Relaxed crystal structures

Ba2PdO3 (Immm), relaxed in PBE:
{"group": "Immm", "cell": {"a": 3.875, "b": 4.132, "c": 13.371}, "sites": [["Ba", "4i", 0, 0, 0.3546], ["Pd", "2a", 0, 0, 0], ["O", "4i", 0, 0, 0.1552], ["O", "2d", 0, 0.5, 0]]}
